Relaxed structures from a DFT study of SiMe3(NMe2) adsorbed on hydroxylated monoclinic HfO2(-111), with 2.3 terminal OH, 2.3 bridging OH and 2.3 H2O per nm²

They can include metastable forms and reference structures, such as a clean host or a free molecule. Learned potentials proposed many of the starting structures, and made any amorphous part.

A slab (C5H39Hf36NO84Si), relaxed in r2SCAN+rVV10 with the first 54 atoms held:
166
Lattice="11.8704 0 0 -4.9449 11.0328 0 0 0 32" pbc="T T F"
H 5.781 0.335 5.001
H 0.175 4.016 5.002
H 6.436 7.677 5
H 2.74 1.61 5.149
H 3.403 8.965 5.148
O 3.085 2.509 5.249
H 2.27 3.106 5.204
H 9.008 5.277 5.155
O -2.521 6.178 5.25
H 8.532 6.772 5.204
O 3.746 9.864 5.249
H 2.93 10.46 5.204
O 6.57 0.337 5.549
O 7.226 7.679 5.548
O 0.965 4.016 5.55
H 7.351 2.435 5.778
H 1.745 6.111 5.779
H -3.86 9.795 5.774
O 7.866 3.129 6.224
O 2.26 6.805 6.224
O -3.345 10.486 6.223
O 10.631 0.476 6.784
O 5.026 4.154 6.785
O -0.58 7.831 6.784
O 4.208 0.469 6.934
O -1.397 4.146 6.936
O 4.867 7.824 6.936
Hf 9.511 2.274 7.338
Hf 3.906 5.952 7.338
Hf -1.699 9.63 7.337
Hf 3.778 2.548 7.42
Hf -1.828 6.225 7.42
Hf 4.438 9.903 7.42
O 8.237 0.675 7.487
O 2.632 4.353 7.487
O -2.974 8.031 7.483
Hf 6.253 0.118 7.598
O 1.75 1.951 7.561
Hf 0.649 3.796 7.598
O 8.016 5.628 7.565
Hf 6.913 7.473 7.598
O 2.41 9.307 7.561
Hf 0.501 0.396 7.899
Hf 6.766 4.074 7.9
Hf 1.161 7.751 7.899
O 5.815 2.093 8.199
O 0.21 5.771 8.199
O 6.476 9.449 8.198
O -0.583 2.231 8.48
O 5.682 5.909 8.48
O 0.077 9.586 8.479
O 8.479 3.11 8.806
O 2.873 6.789 8.806
O -2.731 10.466 8.805
O 3.742 2.859 9.455
O -1.863 6.538 9.46
O 4.406 10.217 9.458
O 6.622 0.16 9.839
O 1.016 3.845 9.836
O 7.283 7.524 9.838
O 0.203 0.292 10.024
O 6.469 3.975 10.023
O 0.865 7.65 10.023
Hf 5.463 1.994 10.354
Hf -0.143 5.675 10.357
Hf 6.125 9.348 10.358
O 4.204 0.414 10.585
Hf -0.263 2.296 10.617
O -1.405 4.094 10.577
Hf 6.001 5.98 10.624
O 4.862 7.766 10.565
Hf 0.394 9.651 10.621
O 9.655 1.681 10.845
Hf 8.509 3.494 10.807
O 4.051 5.363 10.844
Hf 2.909 7.168 10.813
O -1.562 9.042 10.828
Hf -2.702 10.846 10.807
Hf 8.395 0.097 11.037
Hf 2.785 3.782 11.035
Hf -2.819 7.461 11.046
O 1.776 1.811 11.386
O 8.029 5.494 11.389
O 2.429 9.162 11.394
O 7.235 1.94 11.564
O 1.63 5.623 11.574
O -3.977 9.297 11.579
O 4.5 2.901 11.933
O -1.097 6.589 11.944
O 5.146 10.211 11.951
O -0.219 2.714 12.613
O 6.048 6.425 12.639
O 0.425 10.03 12.633
O 8.849 3.569 12.931
O -2.352 10.916 12.937
O 3.257 7.239 12.95
O 8.042 0.017 13.188
O 2.434 3.687 13.182
O -3.163 7.374 13.202
Hf 1.486 1.713 13.514
Hf 7.753 5.398 13.524
Hf 2.157 9.067 13.518
O 0.194 0.176 13.661
Hf 7.6 1.986 13.78
O 6.495 3.814 13.762
Hf 2.007 5.659 13.797
O 0.91 7.507 13.844
Hf -3.59 9.37 13.8
O 5.623 1.416 13.942
O 0.019 5.106 13.938
Hf 4.472 3.231 13.953
Hf -1.123 6.911 13.97
Hf 5.146 10.608 13.972
Hf -1.264 3.524 14.082
Hf 5.019 7.2 14.143
O 6.331 8.806 14.109
Hf -0.608 10.866 14.108
O 9.64 1.65 14.462
O 4.031 5.305 14.463
O -1.541 8.951 14.456
O 3.231 1.648 14.627
O 3.891 9.011 14.624
O 9.487 5.309 14.658
O 6.64 6.221 15.146
O 0.369 2.631 15.196
O 1.048 9.997 15.214
H 0.895 3.312 15.648
H 1.569 10.69 15.651
O -3.616 9.987 15.783
O 7.308 1.84 15.852
O 1.689 5.428 15.858
O 5.218 3.349 16.123
H 5.58 4.248 16.084
H 6.855 6.142 16.118
H 6.831 10.476 16.147
O 5.882 10.846 16.123
H 10.955 0.773 16.158
H 6.035 2.745 16.164
H 0.403 6.353 16.194
O -0.408 6.958 16.161
H -0.049 7.856 16.215
H -2.91 9.673 16.35
H 8.115 1.847 16.374
H 2.484 5.41 16.397
H 4.333 6.712 16.617
H 5.289 8.226 16.801
H -2.897 6.869 16.916
H 8.573 4.55 17.307
C 4.715 7.458 17.33
H 7.767 8.075 17.389
C 8.242 7.138 17.684
N 7.233 6.08 17.802
H 3.842 7.963 17.75
H 7.112 4.003 18.147
C 7.859 4.795 18.102
H 4.654 4.331 18.395
Si 5.742 6.564 18.614
H -3.085 7.298 18.626
H 8.41 4.809 19.053
C 4.837 5.046 19.2
H 3.866 5.344 19.606
H 6.563 8.641 19.715
H 5.376 4.528 19.996
C 6.103 7.708 20.046
H 5.179 7.966 20.569
H 6.774 7.242 20.773

A slab (C5H39Hf36NO84Si), relaxed in r2SCAN+rVV10 with the first 54 atoms held:
166
Lattice="11.8704 0 0 -4.9449 11.0328 0 0 0 32" pbc="T T F"
H 5.781 0.335 5.001
H 0.175 4.016 5.002
H 6.436 7.677 5
H 2.74 1.61 5.149
H 3.403 8.965 5.148
O 3.085 2.509 5.249
H 2.27 3.106 5.204
H 9.008 5.277 5.155
O -2.521 6.178 5.25
H 8.532 6.772 5.204
O 3.746 9.864 5.249
H 2.93 10.46 5.204
O 6.57 0.337 5.549
O 7.226 7.679 5.548
O 0.965 4.016 5.55
H 7.351 2.435 5.778
H 1.745 6.111 5.779
H -3.86 9.795 5.774
O 7.866 3.129 6.224
O 2.26 6.805 6.224
O -3.345 10.486 6.223
O 10.631 0.476 6.784
O 5.026 4.154 6.785
O -0.58 7.831 6.784
O 4.208 0.469 6.934
O -1.397 4.146 6.936
O 4.867 7.824 6.936
Hf 9.511 2.274 7.338
Hf 3.906 5.952 7.338
Hf -1.699 9.63 7.337
Hf 3.778 2.548 7.42
Hf -1.828 6.225 7.42
Hf 4.438 9.903 7.42
O 8.237 0.675 7.487
O 2.632 4.353 7.487
O -2.974 8.031 7.483
Hf 6.253 0.118 7.598
O 1.75 1.951 7.561
Hf 0.649 3.796 7.598
O 8.016 5.628 7.565
Hf 6.913 7.473 7.598
O 2.41 9.307 7.561
Hf 0.501 0.396 7.899
Hf 6.766 4.074 7.9
Hf 1.161 7.751 7.899
O 5.815 2.093 8.199
O 0.21 5.771 8.199
O 6.476 9.449 8.198
O -0.583 2.231 8.48
O 5.682 5.909 8.48
O 0.077 9.586 8.479
O 8.479 3.11 8.806
O 2.873 6.789 8.806
O -2.731 10.466 8.805
O 3.738 2.849 9.463
O -1.865 6.525 9.46
O 4.398 10.203 9.459
O 6.618 0.162 9.84
O 1.016 3.841 9.841
O 7.278 7.517 9.838
O 0.205 0.292 10.021
O 6.469 3.971 10.023
O 0.866 7.647 10.022
Hf 5.458 1.997 10.368
Hf -0.142 5.671 10.36
Hf 6.121 9.35 10.358
O 4.205 0.414 10.605
Hf -0.264 2.294 10.616
O -1.4 4.093 10.604
Hf 5.999 5.971 10.623
O 4.866 7.77 10.605
Hf 0.396 9.647 10.617
O 9.646 1.684 10.812
Hf 8.508 3.486 10.809
O 4.04 5.362 10.814
Hf 2.906 7.163 10.812
O -1.565 9.037 10.812
Hf -2.701 10.84 10.808
Hf 8.392 0.104 11.037
Hf 2.793 3.777 11.048
Hf -2.817 7.455 11.037
O 1.772 1.804 11.396
O 8.034 5.484 11.395
O 2.432 9.159 11.397
O 7.232 1.94 11.574
O 1.628 5.616 11.578
O -3.981 9.291 11.574
O -1.09 6.603 11.941
O 5.175 10.284 11.94
O 4.515 2.926 11.954
O -0.247 2.648 12.627
O 6.007 6.318 12.636
O 0.412 9.999 12.629
O 8.833 3.54 12.941
O 3.233 7.223 12.95
O -2.378 10.889 12.934
O 8.037 0.004 13.183
O 2.431 3.676 13.198
O -3.168 7.357 13.185
Hf 1.482 1.699 13.52
Hf 7.743 5.377 13.524
Hf 2.14 9.059 13.524
Hf 7.592 1.966 13.806
Hf 1.991 5.645 13.797
Hf -3.614 9.322 13.794
O 0.238 0.141 13.866
O 5.611 1.411 13.913
O 6.506 3.813 13.888
O 0.004 5.094 13.911
O 0.897 7.498 13.869
O 6.267 8.775 13.916
Hf 4.478 3.232 14.008
Hf -1.135 6.902 13.973
Hf 5.129 10.585 13.968
Hf -1.273 3.502 14.093
Hf 4.996 7.184 14.12
Hf -0.614 10.859 14.095
O 9.643 1.624 14.482
O 4.029 5.294 14.486
O -1.576 8.979 14.487
O 3.21 1.61 14.624
O 9.489 5.303 14.636
O 3.881 8.998 14.628
O 0.383 2.655 15.201
O 6.707 6.358 15.156
O 1.045 10.013 15.2
H 0.899 3.366 15.621
H 7.216 7.072 15.579
H 1.562 10.726 15.618
O 7.293 1.642 15.851
O 1.664 5.38 15.851
O -3.936 9.062 15.855
H 11.131 0.495 16.227
H 5.933 2.538 16.21
O 5.075 3.049 16.165
H 0.362 6.333 16.202
O -0.441 6.94 16.164
H -0.078 7.835 16.232
H 6.653 10.034 16.191
O 5.837 10.627 16.164
H 8.106 1.631 16.363
H 2.475 5.377 16.365
H -3.12 9.072 16.364
H 4.403 6.513 16.519
H 5.126 3.784 16.831
H 5.271 8.031 16.939
H 7.721 5.492 17.35
C 4.684 7.195 17.33
H 3.766 7.622 17.741
H 7.861 7.133 17.965
C 7.496 6.131 18.206
H 3.233 3.484 18.308
H 3.05 5.244 18.38
N 5.043 4.553 18.483
Si 5.673 6.198 18.573
H 5.45 2.522 18.838
C 3.618 4.398 18.773
H 6.866 3.577 18.882
H 8.064 5.777 19.069
C 5.812 3.506 19.154
H 3.419 4.341 19.852
H 5.728 3.559 20.249
C 5.409 6.925 20.279
H 5.789 7.949 20.319
H 4.35 6.96 20.546
H 5.932 6.351 21.048

A slab (C5H39Hf36NO84Si), relaxed in r2SCAN+rVV10 with the first 54 atoms held:
166
Lattice="11.8704 0 0 -4.9449 11.0328 0 0 0 32" pbc="T T F"
H 5.781 0.335 5.001
H 0.175 4.016 5.002
H 6.436 7.677 5
H 2.74 1.61 5.149
H 3.403 8.965 5.148
O 3.085 2.509 5.249
H 2.27 3.106 5.204
H 9.008 5.277 5.155
O -2.521 6.178 5.25
H 8.532 6.772 5.204
O 3.746 9.864 5.249
H 2.93 10.46 5.204
O 6.57 0.337 5.549
O 7.226 7.679 5.548
O 0.965 4.016 5.55
H 7.351 2.435 5.778
H 1.745 6.111 5.779
H -3.86 9.795 5.774
O 7.866 3.129 6.224
O 2.26 6.805 6.224
O -3.345 10.486 6.223
O 10.631 0.476 6.784
O 5.026 4.154 6.785
O -0.58 7.831 6.784
O 4.208 0.469 6.934
O -1.397 4.146 6.936
O 4.867 7.824 6.936
Hf 9.511 2.274 7.338
Hf 3.906 5.952 7.338
Hf -1.699 9.63 7.337
Hf 3.778 2.548 7.42
Hf -1.828 6.225 7.42
Hf 4.438 9.903 7.42
O 8.237 0.675 7.487
O 2.632 4.353 7.487
O -2.974 8.031 7.483
Hf 6.253 0.118 7.598
O 1.75 1.951 7.561
Hf 0.649 3.796 7.598
O 8.016 5.628 7.565
Hf 6.913 7.473 7.598
O 2.41 9.307 7.561
Hf 0.501 0.396 7.899
Hf 6.766 4.074 7.9
Hf 1.161 7.751 7.899
O 5.815 2.093 8.199
O 0.21 5.771 8.199
O 6.476 9.449 8.198
O -0.583 2.231 8.48
O 5.682 5.909 8.48
O 0.077 9.586 8.479
O 8.479 3.11 8.806
O 2.873 6.789 8.806
O -2.731 10.466 8.805
O 3.737 2.845 9.459
O -1.867 6.526 9.464
O 4.399 10.199 9.459
O 6.618 0.162 9.839
O 1.012 3.84 9.84
O 7.28 7.517 9.842
O 0.206 0.291 10.022
O 6.471 3.97 10.021
O 0.864 7.647 10.023
Hf 5.46 1.994 10.359
Hf -0.147 5.675 10.367
Hf 6.124 9.348 10.36
O 4.205 0.415 10.609
Hf -0.264 2.292 10.617
O -1.4 4.092 10.608
Hf 6.001 5.97 10.617
O 4.867 7.769 10.609
Hf 0.394 9.647 10.621
O 9.645 1.682 10.811
Hf 8.51 3.485 10.808
O 4.04 5.362 10.808
Hf 2.904 7.163 10.81
O -1.566 9.038 10.81
Hf -2.7 10.839 10.811
Hf 8.394 0.099 11.036
Hf 2.787 3.781 11.037
Hf -2.813 7.454 11.049
O 1.771 1.804 11.397
O 8.037 5.481 11.399
O 2.43 9.16 11.396
O 7.231 1.936 11.575
O 1.626 5.616 11.576
O -3.977 9.292 11.579
O 4.518 2.936 11.938
O 5.177 10.281 11.939
O -1.089 6.608 11.955
O -0.25 2.64 12.629
O 6.015 6.313 12.631
O 0.399 9.985 12.633
O 8.83 3.536 12.937
O 3.227 7.214 12.941
O -2.377 10.898 12.949
O 2.432 3.678 13.181
O -3.178 7.35 13.199
O 3.097 11.031 13.182
Hf 1.478 1.701 13.524
Hf 7.748 5.375 13.525
Hf 2.137 9.053 13.525
Hf 7.593 1.964 13.792
Hf 1.986 5.639 13.805
Hf -3.616 9.32 13.799
O 0.234 0.14 13.87
O 5.602 1.417 13.893
O 6.507 3.814 13.888
O 0.003 5.087 13.908
O 0.904 7.488 13.901
O 6.267 8.768 13.903
Hf 4.467 3.227 13.968
Hf -1.127 6.909 14.007
Hf 5.128 10.577 13.971
Hf -1.275 3.5 14.096
Hf 4.991 7.176 14.094
Hf -0.61 10.86 14.114
O 9.629 1.623 14.488
O 4.035 5.299 14.488
O -1.577 8.967 14.478
O 3.221 1.639 14.627
O 9.48 5.29 14.631
O 3.884 8.979 14.636
O 0.385 2.658 15.198
O 6.649 6.334 15.202
O 1.1 10.05 15.15
H 1.609 10.788 15.538
H 0.903 3.377 15.609
H 7.162 7.045 15.626
O 7.251 1.631 15.844
O 1.678 5.264 15.844
O -3.959 9.069 15.853
H 11.121 0.475 16.233
H 5.958 2.62 16.197
O 5.163 3.236 16.168
H 5.538 4.125 16.246
H 0.291 6.158 16.196
O -0.511 6.753 16.176
H 6.619 10.004 16.194
O 5.813 10.613 16.162
H 8.059 1.628 16.367
H 2.492 5.246 16.357
H -3.181 9.085 16.414
H -1.344 10.17 16.467
H -0.25 7.535 16.727
H 4.726 0.336 17.176
H 2.266 8.31 17.376
C -1.11 10.764 17.359
H 3.003 0.415 17.546
H 1.638 9.933 17.608
C 1.699 8.946 18.063
H -2.603 7.825 18.2
N 0.361 8.396 18.284
H 1.097 6.443 18.521
Si -0.886 9.54 18.757
C 0.45 7.152 19.049
C -2.461 8.564 18.994
H 2.263 9.027 19.003
H -3.329 9.228 18.99
H -0.532 6.69 19.148
H -2.468 8.027 19.945
H 0.874 7.307 20.052
H 5.429 0.001 20.19
C -0.429 10.45 20.326
H 3.725 0.11 20.622
H -0.265 9.759 21.157

A slab (C5H39Hf36NO84Si), relaxed in r2SCAN+rVV10 with the first 54 atoms held:
166
Lattice="11.8704 0 0 -4.9449 11.0328 0 0 0 32" pbc="T T F"
H 5.781 0.335 5.001
H 0.175 4.016 5.002
H 6.436 7.677 5
H 2.74 1.61 5.149
H 3.403 8.965 5.148
O 3.085 2.509 5.249
H 2.27 3.106 5.204
H 9.008 5.277 5.155
O -2.521 6.178 5.25
H 8.532 6.772 5.204
O 3.746 9.864 5.249
H 2.93 10.46 5.204
O 6.57 0.337 5.549
O 7.226 7.679 5.548
O 0.965 4.016 5.55
H 7.351 2.435 5.778
H 1.745 6.111 5.779
H -3.86 9.795 5.774
O 7.866 3.129 6.224
O 2.26 6.805 6.224
O -3.345 10.486 6.223
O 10.631 0.476 6.784
O 5.026 4.154 6.785
O -0.58 7.831 6.784
O 4.208 0.469 6.934
O -1.397 4.146 6.936
O 4.867 7.824 6.936
Hf 9.511 2.274 7.338
Hf 3.906 5.952 7.338
Hf -1.699 9.63 7.337
Hf 3.778 2.548 7.42
Hf -1.828 6.225 7.42
Hf 4.438 9.903 7.42
O 8.237 0.675 7.487
O 2.632 4.353 7.487
O -2.974 8.031 7.483
Hf 6.253 0.118 7.598
O 1.75 1.951 7.561
Hf 0.649 3.796 7.598
O 8.016 5.628 7.565
Hf 6.913 7.473 7.598
O 2.41 9.307 7.561
Hf 0.501 0.396 7.899
Hf 6.766 4.074 7.9
Hf 1.161 7.751 7.899
O 5.815 2.093 8.199
O 0.21 5.771 8.199
O 6.476 9.449 8.198
O -0.583 2.231 8.48
O 5.682 5.909 8.48
O 0.077 9.586 8.479
O 8.479 3.11 8.806
O 2.873 6.789 8.806
O -2.731 10.466 8.805
O 3.739 2.846 9.459
O -1.867 6.524 9.458
O 4.399 10.202 9.462
O 6.619 0.161 9.841
O 1.014 3.838 9.838
O 7.278 7.517 9.839
O 0.206 0.291 10.022
O 6.469 3.968 10.021
O 0.865 7.65 10.022
Hf 5.463 1.993 10.359
Hf -0.142 5.671 10.358
Hf 6.12 9.351 10.362
O 4.206 0.413 10.604
Hf -0.265 2.291 10.615
O -1.399 4.091 10.605
Hf 6.001 5.969 10.617
O 4.867 7.77 10.61
Hf 0.395 9.65 10.629
O 9.645 1.683 10.81
Hf 8.509 3.483 10.81
O 4.041 5.361 10.811
Hf 2.903 7.164 10.809
O -1.563 9.037 10.817
Hf -2.697 10.84 10.811
Hf 8.393 0.102 11.044
Hf 2.788 3.78 11.037
Hf -2.817 7.452 11.035
O 1.772 1.803 11.395
O 8.035 5.478 11.394
O 2.43 9.162 11.399
O 7.231 1.935 11.578
O 1.627 5.618 11.568
O -3.975 9.293 11.574
O 4.517 2.926 11.94
O -1.092 6.599 11.936
O 5.178 10.289 11.946
O -0.252 2.635 12.627
O 6.015 6.311 12.63
O 0.411 10.009 12.646
O 8.832 3.538 12.943
O 3.232 7.219 12.942
O -2.367 10.899 12.951
O 8.042 -0.001 13.195
O 2.43 3.685 13.178
O -3.178 7.342 13.177
Hf 1.48 1.7 13.52
Hf 7.745 5.376 13.526
Hf 2.145 9.056 13.524
Hf 7.597 1.964 13.81
Hf 1.99 5.646 13.8
Hf -3.611 9.31 13.786
O 0.249 0.131 13.881
O 5.61 1.41 13.932
O 6.503 3.815 13.871
O 0.006 5.087 13.905
O 0.897 7.493 13.854
O 6.267 8.767 13.89
Hf 4.471 3.231 13.967
Hf -1.135 6.898 13.966
Hf 5.139 10.58 13.984
Hf -1.272 3.499 14.094
Hf 4.997 7.178 14.096
Hf -0.613 10.858 14.135
O 9.64 1.619 14.488
O 4.032 5.297 14.487
O -1.571 8.955 14.453
O 3.218 1.655 14.615
O 9.488 5.3 14.636
O 3.889 8.98 14.64
O 0.387 2.658 15.182
O 6.655 6.341 15.194
O 1.073 9.984 15.193
H 0.911 3.357 15.61
H 7.172 7.063 15.602
H 1.578 10.676 15.653
O -3.938 8.937 15.823
O 7.277 1.734 15.865
O 1.665 5.401 15.851
H 5.983 2.652 16.197
O 5.155 3.235 16.169
H 0.364 6.341 16.199
O -0.44 6.95 16.156
H -0.072 7.844 16.212
H 6.63 9.925 16.205
O 5.86 10.569 16.176
H 11.224 0.4 16.315
H 5.485 4.139 16.278
H 8.074 1.743 16.402
H 2.462 5.402 16.388
H -3.143 8.879 16.361
H -1.922 10.653 16.398
H 4.161 0.871 16.976
C -1.277 10.961 17.227
H 2.655 2.647 17.416
H -0.516 10.195 17.392
H 1.014 3.249 17.683
C 1.82 2.654 18.121
N 1.351 1.299 18.379
H -3.999 9.283 18.437
H -0.657 1.862 18.581
Si 2.573 0.117 18.739
H 2.143 3.175 19.038
C 0.109 1.304 19.132
H -2.472 8.713 19.115
C -3.202 9.527 19.143
H 11.611 0.288 19.275
H 4.209 1.558 19.938
H 0.204 1.78 20.122
H -3.634 9.537 20.146
C 3.669 0.636 20.168
H -0.531 10.901 20.394
H 3.087 0.808 21.076
